Relaxed point defects in RbTbS2 (R-3m)

Each is one defect in a periodic cell, named by the atoms that it adds and removes. Nearby atoms may have rearranged, and its site needn't be the most stable one. Unless it was free, the lattice is the bulk crystal's, which may come from another functional.

Tb in place of one S atom (Rb12S23Tb13, charge +2, atomic moments summing to 0.9 μB), loosely relaxed in r2SCAN:
48
Lattice="-8.1584 2.3551 -7.6585 -2.0396 -8.2429 -7.6585 -10.198 1.1776 7.6585" pbc="T T T"
S -12.054 -4.82 -12.728
Tb -9.91 -3.24 -11.87
S -12.098 -2.472 -10.063
S -8.174 -2.336 -10.024
S -6.17 -5.909 -9.94
Tb -11.584 -5.087 -9.933
Rb -10.162 -1.276 -7.688
Rb -14.339 -1.241 -7.676
Rb -16.247 -4.744 -7.648
Rb -8.144 -4.687 -7.609
Rb -4.07 -4.742 -7.636
Rb -12.423 -4.564 -7.111
S -12.398 -0.172 -5.406
S -8.056 -0.095 -5.353
S -8.134 -7.099 -5.282
S -18.238 -3.567 -5.34
S -6.059 -3.556 -5.283
S -10.178 -3.539 -5.218
S -14.348 -3.541 -5.131
Tb -10.283 0.774 -4.217
Tb -6.172 -5.872 -3.914
Tb -10.176 -5.899 -3.773
Tb -8.106 -2.394 -3.802
Tb -4.046 -2.305 -3.817
Tb -14.304 1.123 -3.833
Tb -6.081 1.156 -3.821
Tb -14.288 -5.911 -3.693
Tb -12.263 -2.435 -3.707
Tb -16.304 -2.346 -3.73
S -8.086 -4.759 -2.352
S -10.168 -1.182 -2.379
S -12.061 2.297 -2.406
S -12.208 -4.75 -2.256
S -14.242 -1.163 -2.285
S -6.085 -1.18 -2.342
S -2.034 -1.219 -2.284
S -16.25 2.345 -2.317
Rb -10.102 -3.505 -0.037
Rb -16.256 -0.034 0.007
Rb -8.142 -0.042 0.049
Rb -4.063 -0.013 0.025
Rb -12.173 0.099 -0.017
Rb -18.299 3.481 0.028
S -12.194 -2.128 2.231
S -8.158 -2.369 2.402
S -14.266 1.212 2.409
S -10.188 1.207 2.437
Tb -10.139 -1.105 3.874

Tb in place of one S atom (Rb12S23Tb13, charge +4, atomic moments summing to 0.5 μB), loosely relaxed in r2SCAN:
48
Lattice="-8.1584 2.3551 -7.6585 -2.0396 -8.2429 -7.6585 -10.198 1.1776 7.6585" pbc="T T T"
S -11.969 -4.862 -12.657
Tb -9.843 -3.135 -11.851
Tb -11.806 -4.958 -10.107
S -12.101 -2.455 -10.008
S -8.167 -2.356 -10.004
S -6.166 -5.921 -9.943
Rb -14.354 -1.243 -7.676
Rb -10.124 -1.247 -7.671
Rb -16.258 -4.72 -7.632
Rb -8.149 -4.701 -7.615
Rb -4.063 -4.743 -7.642
Rb -12.333 -4.605 -7.108
S -12.394 -0.202 -5.43
S -8.136 -7.112 -5.294
S -18.279 -3.563 -5.289
S -6.049 -3.548 -5.292
S -8.089 -0.037 -5.286
S -14.322 -3.556 -5.164
S -10.156 -3.531 -5.202
Tb -10.377 0.677 -4.204
Tb -6.299 -5.799 -3.942
Tb -5.968 1.11 -3.874
Tb -10.193 -5.903 -3.765
Tb -8.091 -2.371 -3.798
Tb -4.05 -2.272 -3.815
Tb -14.365 1.087 -3.849
Tb -14.256 -5.905 -3.694
Tb -12.282 -2.474 -3.704
Tb -16.269 -2.372 -3.732
S -8.105 -4.743 -2.35
S -10.171 -1.172 -2.363
S -12.086 2.3 -2.376
S -12.203 -4.761 -2.253
S -14.245 -1.168 -2.295
S -6.069 -1.162 -2.337
S -2.025 -1.223 -2.304
S -16.229 2.341 -2.312
Rb -10.105 -3.521 -0.036
Rb -16.269 -0.023 0.012
Rb -4.042 -0.025 0.017
Rb -12.192 0.074 -0.02
Rb -18.283 3.475 0.02
Rb -8.141 -0.046 0.051
S -12.173 -2.13 2.235
S -8.17 -2.387 2.397
S -14.221 1.18 2.382
S -10.177 1.19 2.43
Tb -10.11 -1.084 3.895

Tb in place of one S atom (Rb12S23Tb13, charge -2, atomic moments summing to 0.7 μB), loosely relaxed in r2SCAN:
48
Lattice="-8.1584 2.3551 -7.6585 -2.0396 -8.2429 -7.6585 -10.198 1.1776 7.6585" pbc="T T T"
Tb -10.197 -3.6 -11.545
S -6.088 -5.878 -10.01
S -12.254 -2.347 -10.049
S -8.121 -2.313 -10.014
Tb -10.301 -6.004 -9.476
Rb -16.325 -4.711 -7.692
Rb -10.215 -1.24 -7.719
Rb -7.948 -4.559 -7.564
Rb -12.482 -4.548 -7.531
S -8.162 -0.075 -5.456
S -4.144 -7.03 -5.446
S -18.297 -3.496 -5.405
S -12.273 -0.019 -5.402
S -8.171 -7.062 -5.343
S -14.307 -3.498 -5.273
S -10.206 -3.541 -5.335
S -6.076 -3.508 -5.305
Tb -10.163 1.205 -3.957
Tb -10.196 -5.886 -3.858
Tb -6.08 -5.898 -3.867
Tb -8.147 -2.308 -3.865
Tb -6.177 1.205 -3.906
Tb -14.315 -5.877 -3.835
Tb -16.358 -2.376 -3.809
Tb -12.203 -2.313 -3.841
Tb -4.07 -2.346 -3.843
Tb -14.227 1.191 -3.844
S -12.233 -4.701 -2.375
S -8.153 -4.7 -2.388
S -14.245 -1.156 -2.361
S -10.178 -1.174 -2.377
S -6.115 -1.188 -2.389
S -2.034 -1.171 -2.36
S -16.31 2.365 -2.375
S -12.251 2.384 -2.377
Rb -4.136 0.021 -0.057
Rb -14.24 -3.497 -0.026
Rb -10.207 -3.53 -0.034
Rb -6.138 -3.543 -0.041
Rb -16.265 0.015 -0.029
Rb -12.181 0.044 -0.049
Rb -8.146 -0.305 0.146
S -12.221 -2.328 2.301
S -14.25 1.179 2.291
S -10.198 1.184 2.337
S -8.144 -2.4 2.385
Tb -10.206 -1.208 3.821
Rb -10.202 1.177 7.642

Tb in place of one Rb atom (Rb11S24Tb13, charge +2), relaxed in r2SCAN:
48
Lattice="-8.1584 2.3551 -7.6585 -2.0396 -8.2429 -7.6585 -10.198 1.1776 7.6585" pbc="T T T"
Tb -10.187 -3.538 -11.617
S -10.199 -5.89 -10.158
S -6.202 -5.852 -10.077
S -12.24 -2.433 -10.105
S -8.172 -2.448 -10.078
Rb -12.209 -4.764 -7.66
Rb -8.219 -4.746 -7.681
Rb -4.147 -4.599 -7.658
Rb -10.275 -1.349 -7.672
Rb -16.133 -4.729 -7.644
S -3.916 -7.166 -5.676
S -18.511 -3.622 -5.682
S -8.164 0.181 -5.667
S -6.123 -3.534 -5.306
S -12.29 -0.03 -5.303
S -8.242 -7.083 -5.213
S -14.21 -3.571 -5.209
S -10.257 -3.597 -5.216
Tb -10.17 1.195 -3.965
Tb -6.115 1.19 -3.959
Tb -6.166 -5.881 -3.862
Tb -8.179 -2.4 -3.863
Tb -4.133 -2.389 -3.817
Tb -16.274 -2.329 -3.846
Tb -12.218 -2.304 -3.803
Tb -14.226 1.166 -3.801
Tb -14.281 -5.904 -3.706
Tb -10.23 -5.905 -3.698
S -8.11 -4.685 -2.365
S -14.276 -1.18 -2.359
S -10.141 -1.116 -2.444
S -6.186 -1.142 -2.449
S -12.158 2.374 -2.444
S -12.236 -4.903 -1.981
S -1.877 -1.086 -1.967
S -16.478 2.452 -1.986
Rb -6.121 -3.535 -0.004
Rb -10.12 -3.365 0.012
Rb -16.253 -0.112 -0.002
Rb -12.179 0.034 0.017
Rb -4.267 0.018 -0.014
Rb -8.189 0.05 -0.001
S -12.228 -2.261 2.417
S -8.157 -2.28 2.446
S -14.19 1.136 2.418
S -10.199 1.176 2.494
Tb -10.21 -1.175 3.953
Tb -10.197 1.177 7.635
